Relaxed structures: amorphous Sn40Zn40Ge20 oxide

A learned potential made each cell by melting and quenching, and DFT then relaxed it at 0 K.

A cell of the glass, with its volume free (Ge8O61Sn15Zn15), relaxed in r2SCAN+rVV10:
99
Lattice="10.8897 0 0 0 10.8897 0 0 0 10.8897" pbc="T T T"
Zn 1.651 7.217 0.008
O 5.825 4.471 0.189
Zn 2.674 10.28 0.172
Zn 10.172 9.143 0.296
O 4.001 6.266 0.542
O 1.474 0.784 0.737
O 10.655 7.11 0.661
O 9.109 4.258 1.04
Ge 5.794 9.974 1.163
O 6.099 8.227 1.337
O 1.698 4.733 1.367
O 5.188 2.232 1.583
O 4.01 9.977 1.669
Ge 5.801 3.915 1.889
O 2.011 7.629 2.076
O 7.038 10.714 2.087
O 6.798 5.65 2.243
O 9.921 9.291 2.23
Zn 0.601 0.598 2.406
Sn 3.156 5.883 2.408
Zn 0.006 7.651 2.63
Zn 3.675 2.202 2.816
Ge 1.104 3.844 2.759
O 7.176 3.123 2.889
O 4.342 4.324 2.871
Sn 8.553 4.76 2.895
O 1.763 2.27 3.095
O 10.294 3.554 3.243
Zn 6.227 7.274 3.18
Sn 3.151 8.944 3.217
O 9.763 0.913 3.335
O 4.267 7.236 3.437
Sn 8.516 10.138 3.38
O 9.892 6.186 3.473
O 1.466 10.097 3.66
O 1.716 5.093 3.918
O 4.674 1.4 4.22
O 7.364 8.479 4.169
Sn 6.518 1.968 4.481
O 7.211 0.105 4.722
O 7.819 4.655 4.742
O 0.916 7.706 4.728
Sn 10.011 2.272 4.813
O 4.01 9.734 4.764
Sn 0.176 5.825 5.129
Ge 0.637 9.438 5.138
O 9.765 9.553 5.111
Zn 5.871 9.669 5.098
Zn 3.34 0.451 5.657
O 8.244 2.183 5.695
Zn 8.358 8.289 5.841
O 0.312 1.203 5.908
O 10.515 3.961 5.901
O 3.04 2.307 6.214
O 5.913 2.779 6.306
Ge 7.922 5.396 6.271
O 9.403 6.485 6.259
O 6.674 6.615 6.313
O 1.728 9.959 6.431
O 1.443 5.488 6.697
O 5.705 9.139 6.948
Zn 1.937 3.632 6.978
O 3.567 7.295 7.131
Ge 4.455 2.48 7.363
O 4.442 0.661 7.456
Sn 7.443 2.308 7.649
O 8.007 4.351 7.656
Sn 5.459 7.312 7.707
Sn 0.067 1.359 7.849
Ge 2.153 6.602 7.815
O 8.441 8.48 7.782
O 0.868 7.826 7.919
O 3.711 4.014 7.973
Zn 10.046 4.08 7.977
O 7.291 0.198 8.147
Zn 9.856 7.256 8.113
O 10.301 10.362 8.159
O 9.244 2.194 8.468
Sn 1.581 9.642 8.465
O 0.824 3.116 8.557
Sn 5.307 10.198 8.647
Ge 8.614 9.997 8.683
O 1.693 0.708 8.773
O 5.783 2.489 8.807
O 10.281 5.654 9.035
O 5.39 5.851 9.066
O 3.429 9.59 9.29
O 5.84 8.343 9.428
O 2.321 5.996 9.465
Sn 3.933 4.715 9.894
Zn 1.734 2.103 10.226
O 7.904 6.791 10.329
O 1.128 9.078 10.412
O 8.635 9.844 10.383
O 3.398 2.945 10.532
O 5.551 0.024 10.554
Zn 5.196 2.005 10.596
Sn 9.453 5.76 10.792
Sn 6.028 6.727 10.854

A cell of the glass, with its volume free (Ge7O62Sn16Zn16), relaxed in r2SCAN+rVV10:
101
Lattice="10.8261 0 0 0 10.8261 0 0 0 10.8261" pbc="T T T"
Sn 3.498 2.599 0.033
O 2.126 9.723 0.049
Zn 8.863 8.332 0.067
Sn 4.069 9.971 0.293
O 8.623 6.372 0.672
O 7.935 9.765 0.749
O 2.857 4.283 1.134
O 1.621 6.69 1.124
Sn 0.99 8.651 1.393
Sn 3.586 6.225 1.524
O 3.874 8.261 1.455
O 7.257 1.908 1.603
Sn 10.618 5.732 1.61
O 0.035 10.521 1.721
Zn 8.841 0.416 1.754
O 10.223 3.73 1.831
O 5.229 10.384 1.796
O 4.032 1.908 1.882
O 5.331 5.367 2.1
Zn 6.907 9.173 2.138
O 10.423 7.534 2.465
Sn 5.784 1.307 2.825
Zn 2.797 3.077 2.803
O 2.076 9.49 3.067
O 7.428 0.015 3.259
O 5.932 8.11 3.28
O 1.374 1.989 3.426
Sn 4.104 8.941 3.386
O 3.253 6.867 3.489
O 0.816 5.039 3.605
Sn 0.636 0.053 3.665
Ge 5.219 4.72 3.722
O 9.746 1.281 3.811
Sn 10.586 3.142 3.785
O 5.865 3.081 3.952
O 3.476 4.394 4.052
O 4.708 0.223 4.213
O 8.834 3.884 4.269
O 9.942 9.617 4.337
Ge 2.213 5.82 4.497
Zn 10.342 7.759 4.475
O 8.699 6.682 4.564
Zn 6.94 7.603 4.812
Sn 8.456 0.038 5.003
O 5.952 5.727 4.985
O 1.319 7.336 5.242
Ge 8.62 5.16 5.406
O 4.22 8.944 5.404
O 7.065 9.408 5.635
O 1.394 10.686 5.566
O 6.787 1.045 5.689
Ge 5.547 10.398 5.687
O 0.23 2.763 5.939
Zn 6.369 2.825 5.91
Zn 2.33 8.974 5.946
O 2.296 5.201 6.15
O 10.071 5.25 6.486
O 7.565 4.299 6.592
O 9.416 0.466 6.722
O 7.42 7.051 6.831
Sn 0.524 0.954 6.998
O 4.959 3.785 6.958
Sn 6.04 5.573 7.104
Zn 0.857 6.502 7.059
O 10.321 8.105 7.182
Sn 2.977 3.732 7.349
Ge 10.597 3.793 7.327
O 2.394 1.79 7.42
O 5.113 10.624 7.364
O 4.423 6.588 7.452
Ge 8.74 7.702 7.809
O 2.58 9.314 7.909
Zn 3.44 0.288 8.134
O 1.173 4.398 8.152
O 10.112 2.597 8.497
Zn 9.048 0.188 8.706
O 1.754 6.999 8.742
Zn 6.396 9.992 8.694
O 9.221 6.321 8.824
Sn 3.621 7.748 8.776
Zn 0.681 8.788 8.795
O 8.149 9.035 8.808
O 0.234 10.786 8.756
O 7.265 0.877 9.055
O 6.612 5.657 9.184
O 3.359 3.966 9.306
O 4.983 8.964 9.649
Zn 1.903 5.401 9.918
O 3.933 0.812 9.976
Zn 5.067 4.882 9.989
Ge 8.196 5.546 10.002
O 8.441 3.817 10.236
O 3.891 6.377 10.332
Sn 7.275 2.163 10.511
O 5.513 3.113 10.515
O 10.698 8.497 10.539
Sn 10.462 3.063 10.614
O 0.118 4.992 10.552
Zn 0.707 0.316 10.684
O 9.391 1.385 10.821
O 1.441 2.13 10.764

A cell of the glass, with its volume free (Ge8O61Sn15Zn15), relaxed in r2SCAN+rVV10:
99
Lattice="10.7872 0 0 0 10.7872 0 0 0 10.7872" pbc="T T T"
O 0.778 3.887 0.026
O 6.817 4.667 0.089
O 8.554 2.587 0.364
Zn 9.516 0.854 0.483
Sn 4.231 1.385 0.685
O 4.607 3.287 0.745
Ge 4.705 5.039 0.662
O 5.288 6.976 0.695
Sn 6.433 10.131 0.66
O 3.004 5.521 0.97
O 4.443 9.86 1.101
O 0.484 1.386 1.188
Ge 7.89 3.888 1.323
O 8.275 10.599 1.31
Zn 2.09 8.09 1.39
O 0.851 6.52 1.707
O 5.915 1.025 1.827
O 9.476 4.622 1.764
O 7.709 6.532 1.806
Sn 0.282 3.314 1.95
Sn 9.685 6.743 1.928
O 9.831 8.745 2.262
Zn 1.279 0.141 2.398
O 3.181 1.005 2.534
O 5.104 5.25 2.515
Sn 5.92 7.161 2.631
O 6.773 9.025 2.556
O 2.16 9.241 2.828
O 7.169 3.412 2.882
O 1.943 3.693 2.91
Ge 8.472 9.681 2.876
Zn 2.807 5.399 2.952
Sn 4.104 10.012 3.143
O 4.222 7.965 3.517
Sn 6.527 1.548 3.643
O 10.147 2.595 3.565
Zn 3.167 2.603 3.847
O 8.147 0.367 3.9
O 9.677 6.406 3.932
O 0.164 10.707 3.994
O 1.79 6.617 4.093
O 5.056 2.728 4.325
Sn 5.906 4.567 4.357
O 6.563 6.464 4.38
O 5.475 10.748 4.389
Ge 2.644 8.034 4.699
O 8.815 8.945 4.737
O 3.917 5 4.788
Sn 0.074 1.654 5.113
Ge 0.148 6.388 5.129
Ge 10.43 9.512 5.196
O 3.187 9.673 5.18
O 2.048 1.832 5.32
Zn 8.066 7.063 5.378
O 7.566 4.302 5.519
O 0.777 8.206 5.52
O 0.758 4.824 5.64
Zn 7.17 10.251 5.589
O 7.035 1.57 5.94
Zn 3.22 0.671 6.139
O 3.393 7.327 6.248
O 6.654 8.523 6.329
Ge 8.082 2.934 6.406
Ge 3.813 5.59 6.441
O 9.793 2.611 6.495
O 9.635 6.604 6.471
O 10.407 10.746 6.453
Zn 4.621 8.908 6.732
O 5.509 5.411 6.876
O 4.596 0.137 7.221
Sn 0.774 4.333 7.532
O 2.849 4.627 7.515
O 7.485 10.609 7.952
Sn 6.028 1.185 8.121
O 1.358 2.574 8.156
O 7.525 3.008 8.153
Zn 9.528 10.502 8.21
O 5.055 2.914 8.283
O 9.132 8.549 8.294
Sn 7.067 8.56 8.321
O 9.697 4.496 8.366
Sn 9.617 6.572 8.542
Zn 3.213 2.867 8.629
Sn 6.166 4.648 8.616
O 0.887 6.117 8.574
O 5.083 8.385 8.556
O 7.473 6.363 8.733
Zn 9.214 2.932 9.345
O 10.03 1.099 9.421
O 4.622 5.394 9.637
Zn 4.111 7.523 9.911
O 2.912 1.454 10.036
Zn 1.034 1.869 9.995
O 5.754 0.707 10.073
O 7.225 8.707 10.336
O 2.26 7.687 10.367
Sn 1.256 5.886 10.603
O 9.907 6.607 10.56
Zn 7.216 6.755 10.73

A cell of the glass, with its volume free (Ge8O61Sn15Zn15), relaxed in r2SCAN+rVV10:
99
Lattice="10.7376 0 0 0 10.7376 0 0 0 10.7376" pbc="T T T"
O 0.664 3.114 0.038
O 8.531 1.259 0.227
O 6.386 6.581 0.259
O 5.432 0.916 0.661
Zn 10.15 8.668 0.665
O 3.188 3.385 0.871
Sn 8.186 5.71 0.936
Zn 6.949 10.275 0.908
Zn 1.862 1.784 1.065
O 1.578 5.827 1.275
O 9.56 4.258 1.619
O 4.611 5.329 1.657
O 3.626 7.804 1.719
O 1.144 9.193 1.722
Zn 9.423 0.785 1.846
O 8.814 9.648 1.9
O 7.086 4.37 2.036
O 3.079 0.496 2.222
Ge 4.707 1.129 2.231
Sn 5.55 7.076 2.169
O 5.966 9.056 2.168
O 0.453 1.283 2.323
O 10.388 7.112 2.496
Ge 3.609 4.144 2.553
O 7.65 6.89 2.61
Sn 1.846 7.572 2.632
Sn 0.347 5.059 2.689
O 4.583 2.72 3.021
O 1.884 3.7 3.115
O 8.527 1.971 3.233
Ge 8.305 3.817 3.155
Sn 1.375 10.56 3.271
O 5.879 0.617 3.421
Sn 8.999 8.308 3.37
O 1.49 6.147 4.036
O 9.675 4.573 4.108
O 4.958 7.581 4.096
Sn 5.739 9.519 4.132
O 10.345 9.718 4.228
O 4.214 4.803 4.29
O 2.09 8.874 4.313
O 7.218 3.487 4.685
O 7.547 8.881 4.74
Zn 1.364 2.785 4.752
Zn 5.286 3.178 4.833
O 1.846 0.983 4.881
Ge 8.022 1.903 4.953
O 9.604 7.37 5.277
Zn 0.132 5.712 5.539
Sn 4.675 6.255 5.587
Sn 0.567 8.74 5.732
O 4.66 10.055 5.675
O 6.798 0.982 5.765
O 9.551 2.061 5.762
O 6.621 5.997 5.804
Zn 3.339 0.726 6.005
O 0.712 3.92 6.179
Sn 7.817 7.492 6.256
O 4.201 2.503 6.368
O 1.023 7.031 6.712
O 3.801 7.615 6.844
Ge 10.024 3.238 6.983
O 3.709 5.13 7.053
O 9.037 4.713 7.303
O 0.289 9.849 7.283
O 6.495 8.53 7.35
Ge 6.947 1.113 7.571
O 7.114 2.9 7.639
Sn 4.688 9.364 7.605
O 2.967 10.379 7.619
O 8.362 0.231 7.799
Ge 3.931 3.518 7.788
Sn 2.47 6.574 8.035
O 8.588 7.306 8.091
O 5.45 0.505 8.292
Ge 7.574 4.439 8.349
O 10.17 2.389 8.481
O 2.397 3.417 8.615
O 6.362 5.691 8.577
Sn 1.457 9.982 8.902
O 0.933 5.586 8.981
Zn 10.025 6.441 8.953
Zn 1.155 2.056 9.122
O 4.959 3.29 9.217
Sn 6.884 7.736 9.272
O 2.12 8.159 9.296
O 4.94 8.468 9.419
Zn 8.928 10.679 9.537
Zn 4.418 1.386 9.811
O 3.466 5.887 9.763
O 2.409 0.823 9.965
O 8.283 4.39 9.98
O 10.644 10.026 10.099
O 7.62 9.304 10.156
Zn 5.162 4.994 10.311
Sn 1.989 4.593 10.427
Zn 9.447 2.875 10.526
Zn 3.534 7.844 10.589
O 9.324 6.992 10.682

A cell of the glass, with its volume free (Ge7O62Sn16Zn16), relaxed in r2SCAN+rVV10:
101
Lattice="10.672 0 0 0 10.672 0 0 0 10.672" pbc="T T T"
O 9.692 0.011 0.027
O 6.901 1.352 0.188
Sn 5.843 4.559 0.229
O 2.17 6.738 0.332
O 9.862 5.617 0.412
O 4.911 7.761 0.486
O 1.545 0.395 0.621
Ge 5.069 1.304 0.656
Zn 7.697 10.379 0.652
O 1.399 2.899 0.801
O 6.838 6.056 1.128
O 7.978 8.562 1.224
Zn 4.13 9.431 1.205
Sn 10.49 3.895 1.528
O 3.671 2.017 1.647
O 0.387 7.958 1.553
Sn 0.17 9.898 1.601
O 5.475 0.022 1.9
Zn 8.664 6.152 1.891
Ge 1.868 1.603 2.091
O 5.652 3.775 2.06
Ge 1.892 6.772 2.192
O 8.747 4.217 2.336
Zn 4.857 6.928 2.303
O 10.527 1.79 2.45
O 3.155 8.283 2.406
O 3.423 5.635 2.54
O 0.704 5.403 2.609
Zn 7.283 3.258 3.021
O 9.497 10.089 3.035
O 7.685 1.401 3.063
Sn 3.859 3.723 3.052
O 1.671 10.619 3.057
Zn 7.966 8.757 3.23
O 2.061 2.891 3.397
O 8.716 6.97 3.619
O 6.088 7.324 3.641
Ge 9.304 1.158 3.699
Zn 5.827 0.535 3.763
O 1.497 7.39 3.942
O 4.766 2.248 4.131
Sn 2.519 9.11 4.235
Zn 10.448 6.785 4.278
Zn 7.299 5.993 4.518
O 4.321 9.843 4.573
O 9.717 2.842 4.726
O 6.993 9.681 4.708
O 7.058 4.12 4.863
Zn 0.96 3.217 4.951
O 4.087 4.643 5.133
Sn 5.514 8.316 5.282
O 9.191 0.468 5.387
O 3.724 7.389 5.514
O 6.838 1.691 5.653
Sn 5.314 3.092 5.83
O 1.35 9.457 5.892
O 1.503 1.668 6.009
O 1.478 4.826 5.978
Sn 8.36 3.097 6.191
Ge 3.094 5.843 6.19
O 9.923 6.801 6.19
Zn 0.12 0.296 6.312
O 6.756 6.815 6.262
Sn 7.445 10.645 6.545
O 5.855 9.238 7.006
Ge 0.356 5.772 7.074
O 1.822 6.923 7.109
O 3.958 2.576 7.21
Zn 8.375 7.501 7.22
O 9.42 4.444 7.274
Ge 2.547 1.522 7.376
O 6.5 3.723 7.406
O 8.7 9.394 7.43
Zn 5.961 5.634 7.544
Sn 1.878 8.887 7.736
O 3.192 10.558 7.666
O 8.511 1.766 7.781
O 3.881 5.429 7.777
O 6.057 0.812 8.007
O 0.529 0.352 8.281
O 3.599 8.33 8.719
Sn 4.976 9.924 8.668
O 2.036 2.429 8.83
O 0.445 5.496 8.807
Sn 6.961 2.244 9.014
Zn 3.561 3.633 8.982
Zn 9.717 9.771 8.968
O 8.397 6.765 9.083
O 0.484 8.462 9.052
Sn 9.246 4.845 9.312
O 5.778 6.211 9.358
O 6.667 9.352 9.649
Sn 3.769 6.664 9.804
Sn 0.531 1.593 9.927
O 7.473 4.01 9.856
O 5.122 2.716 10.008
O 9.856 3.049 10.189
O 4.181 0.078 10.335
Zn 0.375 7.042 10.332
Sn 6.964 7.563 10.425
O 3.882 4.81 10.521

A cell of the glass, with its volume free (Ge8O61Sn15Zn15), relaxed in r2SCAN+rVV10:
99
Lattice="10.8445 0 0 0 10.8445 0 0 0 10.8445" pbc="T T T"
Ge 1.529 6.039 0.005
O 8.169 4.408 0.311
O 3.594 7.993 0.42
O 5.461 10.338 0.403
O 0.632 7.456 0.45
O 9.467 2.171 0.833
O 1.571 2.314 1.016
Zn 5.259 3.582 0.982
Zn 1.344 0.488 1.151
Sn 9.815 8.259 1.171
O 10.677 10.188 1.248
O 2.599 5.559 1.339
O 8.261 6.682 1.282
Zn 0.064 3.377 1.368
O 8.105 9.358 1.633
O 3.101 10.495 1.605
Sn 8.961 0.424 1.707
Zn 3.415 7.192 2.172
Sn 4.919 0.348 2.262
O 4.539 2.326 2.264
O 6.45 4.456 2.298
O 10.6 5.008 2.333
Sn 8.612 4.945 2.355
O 6.925 0.84 2.489
Zn 1.561 5.333 3.038
O 5.21 7.136 3.005
O 10.015 7.912 3.148
O 8.704 3.178 3.231
Zn 6.898 2.608 3.276
O 1.995 7.25 3.54
Ge 5.854 5.53 3.646
O 9.369 0.408 3.662
O 4.269 4.757 3.743
O 5.33 10.057 3.872
O 1.853 3.676 3.989
O 7.668 5.778 3.974
O 3.343 0.928 4.183
Sn 3.819 2.892 4.156
Ge 0.581 8.06 4.176
Zn 7.713 10.393 4.189
Zn 9.639 2.141 4.493
Sn 5.549 8.218 4.674
O 7.445 8.574 4.712
O 5.773 2.499 4.848
Zn 1.625 0.55 4.949
O 0.819 9.64 4.908
Zn 8.71 7.153 4.97
O 5.571 6.251 5.407
Zn 4.623 0.165 5.53
O 0.484 2.042 5.545
O 10.671 7.033 5.46
Ge 1.564 3.778 5.77
O 7.251 0.175 6.031
O 4.259 8.978 6.006
O 8.625 2.654 6.12
O 2.3 5.439 6.091
O 3.021 2.819 6.181
Sn 6.718 2.135 6.63
O 0.124 4.297 6.733
O 7.868 6.563 6.753
Zn 0.152 9.729 6.792
O 9.188 9.002 6.949
O 2.445 10.746 6.908
Ge 6.325 5.76 6.968
Sn 0.882 6.314 7.085
O 4.918 1.17 7.17
O 1.555 8.266 7.306
Ge 3.081 9.123 7.301
Sn 10.238 2.396 7.377
O 6.251 4.03 7.389
Ge 8.195 10.564 7.508
O 9.916 0.388 7.554
Sn 3.075 1.625 7.96
O 5.124 6.442 7.993
O 7.527 1.294 8.315
O 1.16 2.241 8.335
Sn 8.649 7.652 8.32
O 10.375 6.555 8.472
O 7.232 9.355 8.509
O 3.964 8.835 8.808
O 9.313 3.223 8.936
Zn 5.255 3.795 9.081
O 3.503 3.163 9.175
O 7.888 5.988 9.204
O 2.521 6.227 9.374
O 2.711 0.433 9.638
Zn 9.673 4.993 9.557
Sn 4.402 6.908 9.752
Zn 1.766 2.999 10.077
O 9.011 8.479 10.142
Sn 8.049 2.312 10.169
O 6.119 2.619 10.383
O 0.543 4.615 10.456
O 6.246 7.629 10.534
O 8.14 0.355 10.644
O 5.436 5.277 10.62
Sn 7.2 9.443 10.606
Sn 3.62 9.874 10.588
Ge 7.173 5.999 10.818
